Relaxed surfaces of Sc2Hf3Si3C (P63/mcm)

Miller indices refer to the conventional cell with roughly a = 7.9 Å, c = 5.6 Å. A slab's termination, or an adsorbate's site, needn't be the most stable one. Unless it was free, the lattice is the bulk crystal's, which may come from another functional.

A (11-22) slab (10 C, 30 Hf, 20 Sc and 30 Si atoms), relaxed in r2SCAN:
90
Lattice="9.6728 0 0 0 13.5847 0 0 0 25.5705" pbc="T T F"
Si 0.223 0 7.731
Hf 4.961 1.55 7.939
Hf 4.961 12.035 7.939
Sc 1.438 2.344 7.963
Sc 6.354 4.495 7.985
Sc 6.354 9.09 7.985
Sc 1.438 11.241 7.963
C 6.426 0 8.105
Si 9.061 4.091 8.092
Si 9.061 9.494 8.092
C 1.54 6.792 8.337
Hf 9.139 6.792 8.293
Si 3.721 4.014 8.416
Hf 3.697 6.792 8.404
Si 3.721 9.571 8.416
Si 2.848 0 8.68
Hf 7.984 1.547 8.881
Hf 7.984 12.038 8.881
Si 6.447 6.792 9.453
Hf 1.642 5.167 9.876
Hf 1.642 8.418 9.876
Si 5.879 2.731 10.206
Si 5.879 10.853 10.206
C 8.008 0 10.509
Sc 3.114 2.207 10.455
Sc 7.922 4.598 10.506
C 3.221 6.792 10.49
Sc 7.922 8.987 10.506
Sc 3.114 11.378 10.455
Hf 0.673 0 10.58
Hf 5.752 0 10.553
Si 0.39 2.747 10.632
Si 0.39 10.838 10.632
Hf 4.79 5.208 11.108
Hf 4.79 8.377 11.108
Si 9.48 6.792 11.182
Si 3.398 0 12.128
Hf 8.124 1.576 12.187
Hf 8.124 12.009 12.187
Si 2.743 4.076 12.537
Si 2.743 9.509 12.537
Hf 2.561 6.792 12.651
C 0 0 12.785
Sc 4.836 2.297 12.785
Sc 0 4.495 12.785
C 4.836 6.792 12.785
Sc 0 9.09 12.785
Sc 4.836 11.287 12.785
Hf 7.112 6.792 12.92
Si 6.93 4.076 13.033
Si 6.93 9.509 13.033
Si 6.275 0 13.443
Hf 1.549 1.576 13.383
Hf 1.549 12.009 13.383
Si 0.193 6.792 14.388
Hf 4.883 5.208 14.462
Hf 4.883 8.377 14.462
Si 9.283 2.747 14.939
Si 9.283 10.838 14.939
Hf 3.921 0 15.017
Hf 8.999 0 14.99
C 1.664 0 15.061
Sc 6.559 2.207 15.115
Sc 1.751 4.598 15.065
C 6.451 6.792 15.08
Sc 1.751 8.987 15.065
Sc 6.559 11.378 15.115
Si 3.794 2.731 15.364
Si 3.794 10.853 15.364
Hf 8.031 5.167 15.695
Hf 8.031 8.418 15.695
Si 3.226 6.792 16.117
Hf 1.689 1.547 16.689
Hf 1.689 12.038 16.689
Si 6.825 0 16.89
Si 5.951 4.014 17.155
Hf 5.976 6.792 17.166
C 8.133 6.792 17.233
Si 5.951 9.571 17.155
Hf 0.534 6.792 17.278
C 3.247 0 17.466
Si 0.611 4.091 17.479
Si 0.611 9.494 17.479
Hf 4.712 1.55 17.631
Sc 8.235 2.344 17.608
Sc 3.319 4.495 17.585
Sc 3.319 9.09 17.585
Sc 8.235 11.241 17.608
Hf 4.712 12.035 17.631
Si 9.45 0 17.84

A (10-10) slab (4 C, 12 Hf, 8 Sc and 12 Si atoms), relaxed in r2SCAN:
36
Lattice="5.6611 0 0 0 7.8431 0 0 0 27.2453" pbc="T T F"
Si 4.246 1.647 7.529
Si 1.415 6.196 7.529
Sc 0 3.922 7.975
Sc 2.831 3.922 7.975
Hf 1.415 0.87 8.653
Hf 4.246 6.973 8.653
C 0 0 10.208
C 2.831 0 10.208
Hf 4.246 1.81 10.249
Si 1.415 3.136 10.219
Si 4.246 4.708 10.219
Hf 1.415 6.033 10.249
Hf 1.415 0.91 11.794
Hf 4.246 6.933 11.794
Sc 0 3.922 12.483
Sc 2.831 3.922 12.483
Si 4.246 1.57 12.955
Si 1.415 6.273 12.955
Si 1.415 2.351 14.29
Si 4.246 5.492 14.29
Sc 0 0 14.762
Sc 2.831 0 14.762
Hf 4.246 3.012 15.451
Hf 1.415 4.831 15.451
Si 4.246 0.786 17.026
Hf 1.415 2.111 16.996
C 0 3.922 17.037
C 2.831 3.922 17.037
Hf 4.246 5.732 16.996
Si 1.415 7.057 17.026
Hf 4.246 3.052 18.592
Hf 1.415 4.791 18.592
Sc 0 0 19.27
Sc 2.831 0 19.27
Si 1.415 2.275 19.716
Si 4.246 5.568 19.716

A (0001) slab (8 C, 24 Hf, 16 Sc and 24 Si atoms), relaxed in r2SCAN:
72
Lattice="7.8431 0 0 0 13.5847 0 0 0 26.3221" pbc="T T F"
Sc 3.692 2.313 7.44
Sc 0.087 4.476 7.429
C 3.822 6.843 7.877
Si 6.22 2.707 8.572
Si 6.335 10.993 8.801
Si 3.076 0.087 8.853
Si 2.285 4.039 8.934
Si 7.083 6.685 8.881
Hf 4.747 5.273 8.963
Hf 4.784 8.307 9.028
Hf 2.107 6.782 9.106
Hf 0.931 11.99 9.141
Hf 5.935 0.043 9.188
Hf 0.916 1.708 9.19
Si 2.309 9.55 9.216
Sc 7.718 9.036 10.083
Sc 4.005 11.358 10.094
C 7.833 0.026 10.24
Sc 3.996 2.32 10.31
Sc 7.74 4.456 10.327
C 3.944 6.777 10.495
Si 1.604 10.788 11.538
Si 4.706 -0.001 11.696
Si 1.566 2.703 11.725
Si 0.763 6.755 11.716
Hf 6.929 11.947 11.733
Hf 1.862 13.556 11.741
Hf 6.917 1.586 11.824
Hf 3.013 5.229 11.84
Hf 5.745 6.78 11.837
Hf 3.008 8.357 11.84
Si 5.509 9.516 11.769
Si 5.486 4.048 11.912
C 0.01 13.555 13.045
Sc 0.057 9.027 13.097
Sc 3.859 11.324 13.096
Sc 3.865 2.235 13.225
Sc 0.063 4.532 13.226
C 3.912 6.763 13.277
Si 6.279 10.841 14.41
Hf 0.913 1.565 14.482
Hf 4.847 8.378 14.499
Hf 0.908 12.021 14.483
Hf 6.02 13.572 14.485
Si 6.256 2.724 14.554
Hf 4.836 5.155 14.589
Hf 2.06 6.763 14.582
Si 7.059 6.791 14.626
Si 2.356 9.496 14.597
Si 3.159 13.547 14.606
Si 2.318 3.995 14.785
C 7.821 13.57 15.827
Sc 7.769 9.112 16.012
Sc 4.024 11.248 15.995
C 3.932 6.818 16.082
Sc 4.047 2.243 16.239
Sc 7.76 4.565 16.228
Si 1.612 2.757 17.106
Hf 5.829 6.835 17.134
Hf 3.006 8.5 17.132
Hf 2.99 5.198 17.182
Hf 1.815 13.575 17.216
Hf 6.981 1.515 17.294
Si 1.636 10.831 17.388
Hf 7.018 12.066 17.359
Si 4.682 13.477 17.441
Si 5.43 4.201 17.521
Si 0.846 6.879 17.47
Si 5.545 9.5 17.75
C 0.099 0.051 18.445
Sc 0.23 9.105 18.882
Sc 3.835 11.268 18.893

A (10-11) slab (12 C, 36 Hf, 24 Sc and 36 Si atoms), relaxed in r2SCAN:
108
Lattice="9.6728 0 0 3.3132 14.3393 0 0 0 28.2196" pbc="T T F"
C 3.416 5.529 7.587
Hf 1.75 4.28 7.767
Hf 4.637 7.282 7.906
Sc 7.978 3.654 8.16
Sc 4.772 10.768 8.218
Si 9.542 5.964 8.469
Si 6.448 13.14 8.568
Sc 3.206 1.413 8.71
Si 2.714 8.981 8.658
Si 5.991 1.941 8.853
Hf 4.729 4.413 8.899
Sc 9.463 8.655 8.892
Si 6.718 8.967 8.865
Hf 11.45 11.589 9.016
Si 0.555 2.066 9.078
C 11.352 13.598 9.627
Hf 2.482 6.442 9.771
C 4.822 6.429 9.848
Hf 9.127 13.661 9.801
Hf 7.165 6.452 9.947
Hf 3.973 13.664 9.861
Si 2.563 3.69 10.312
Sc 6.613 11.263 10.394
Si 9.367 11.014 10.514
Sc 9.52 4.234 10.592
Hf 8.12 1.276 10.729
Si 6.795 3.808 10.687
Si 3.796 11.083 10.849
Hf 4.936 8.466 10.921
Si 6.603 14.013 10.977
Si 9.785 6.926 11.145
Sc 4.682 2.068 11.243
Sc 11.31 9.248 11.221
Hf 4.972 5.484 11.934
Hf 11.476 12.622 11.938
C 3.313 14.333 11.875
Hf 1.549 1.665 11.993
C 6.525 7.182 11.955
Hf 8.108 8.871 12.059
Si 6.332 0.225 12.533
Sc 1.681 5.038 12.616
Si 3.118 7.381 12.603
Sc 8.088 12.263 12.641
Si 6.055 10.408 13.034
Hf 4.91 13.025 13.012
Si 9.292 3.272 13.132
Hf 8.098 5.905 13.065
Sc 6.541 2.886 13.32
Sc 3.31 10.045 13.415
Si 10.214 10.549 13.417
Si 3.792 3.398 13.512
Hf 9.023 0.682 13.987
Hf 5.866 7.874 14.026
C 1.65 0.709 14.082
C 8.156 7.93 14.138
Hf 3.94 0.765 14.194
Hf 10.456 7.957 14.233
Si 6.014 5.242 14.708
Si 2.905 12.43 14.803
Sc 9.809 12.934 14.805
Sc 3.265 5.753 14.9
Si 10.187 5.367 15.088
Hf 1.709 2.734 15.155
Hf 8.21 9.954 15.208
Si 7.064 12.57 15.186
Si 6.688 1.258 15.617
Sc 8.125 3.601 15.604
Sc 5.031 10.715 15.578
Si 3.474 8.414 15.686
Hf 8.257 6.974 16.227
Hf 5.011 14.107 16.16
C 3.281 1.457 16.264
Hf 4.835 3.155 16.286
C 9.806 8.645 16.345
Hf 11.316 10.356 16.282
Sc 5.124 6.571 16.976
Sc 11.483 13.73 16.999
Si 9.694 1.713 17.075
Si 6.517 8.965 17.243
Hf 4.871 0.173 17.298
Si 9.323 11.896 17.371
Si 3.011 4.831 17.533
Hf 11.358 7.363 17.491
Sc 9.959 4.405 17.627
Si 3.753 11.964 17.706
Sc 6.506 11.715 17.825
Si 7.243 4.949 17.907
Hf 2.641 2.187 18.272
C 4.984 2.21 18.372
Hf 7.324 2.197 18.449
Hf 3.992 9.318 18.418
Hf 9.147 9.314 18.359
C 11.44 9.38 18.593
Si 9.251 6.573 19.142
Hf 11.342 11.39 19.204
Hf 5.078 4.226 19.32
Sc 3.657 14.323 19.328
Si 3.815 6.698 19.367
Si 6.401 14.012 19.354
Sc 6.601 7.226 19.51
Si 10.405 13.997 19.562
Si 6.672 9.839 19.652
Si 9.936 2.675 19.75
Sc 8.347 12.211 20.002
Sc 1.828 4.985 20.06
Hf 5.17 1.357 20.314
Hf 8.056 4.359 20.453
C 6.391 3.11 20.633

A (10-12) slab (8 C, 24 Hf, 16 Sc and 24 Si atoms), relaxed in r2SCAN:
72
Lattice="7.8431 0 0 0 14.7171 0 0 0 25.451" pbc="T T F"
Si 5.372 9.096 7.745
C 7.711 13.724 7.858
Si 6.316 2.123 8.085
Sc 0.161 4.126 8.197
Sc 4.134 11.394 8.21
Hf 0.818 0.831 8.368
Hf 3.01 8.296 8.463
Si 0.837 6.786 8.812
Si 3.154 14.138 8.816
Sc 3.847 2.004 9.016
Sc 7.731 9.428 8.987
Hf 6.027 14.255 8.997
Hf 5.838 6.866 9.121
Hf 0.847 12.783 9.472
Si 5.519 4.175 9.554
Hf 2.988 5.346 9.753
Si 2.315 10.363 10.024
C 3.925 7.295 10.096
Si 6.226 11.712 10.1
Si 1.595 3.019 10.232
C 0.031 0.049 10.288
Hf 4.836 9.407 10.815
Hf 6.932 2.038 10.92
Sc 7.787 5.215 10.94
Sc 3.766 12.586 10.947
Si 4.687 0.543 11.426
Hf 2.049 7.932 11.438
Si 7.075 7.913 11.386
Hf 1.848 0.561 11.509
Sc 3.954 3.175 11.785
Sc 0.149 10.541 11.799
Hf 4.864 6.464 12.098
Hf 6.952 13.832 12.09
Si 2.357 5.383 12.433
C 3.913 8.43 12.62
Si 1.603 12.801 12.696
C 7.834 1.106 12.831
Si 5.525 11.452 12.755
Si 6.279 4.153 13.018
Hf 0.943 3.072 13.353
Hf 3.03 10.422 13.361
Sc 0.032 6.361 13.666
Sc 4.07 13.712 13.652
Hf 5.77 8.975 13.942
Hf 5.971 1.604 14.013
Si 0.765 8.993 14.025
Si 3.154 1.623 14.065
Sc 3.865 4.321 14.511
Hf 3.01 7.498 14.531
Sc 7.688 11.667 14.504
Hf 0.914 0.129 14.636
Si 5.516 6.517 15.219
C 3.953 9.487 15.163
C 0.004 2.241 15.355
Si 2.304 12.541 15.351
Si 6.236 13.891 15.427
Hf 6.909 4.19 15.698
Si 1.597 5.361 15.897
Hf 4.769 11.47 15.979
Hf 1.917 2.671 16.33
Sc 7.769 7.532 16.435
Sc 3.81 0.108 16.464
Hf 2.106 9.998 16.454
Si 4.758 2.75 16.639
Si 7.076 10.115 16.635
Hf 6.931 1.24 16.988
Hf 4.74 8.705 17.083
Sc 0.213 12.859 17.241
Sc 4.083 5.41 17.254
Si 2.394 7.413 17.366
C 3.789 10.529 17.593
Si 1.451 0.441 17.706
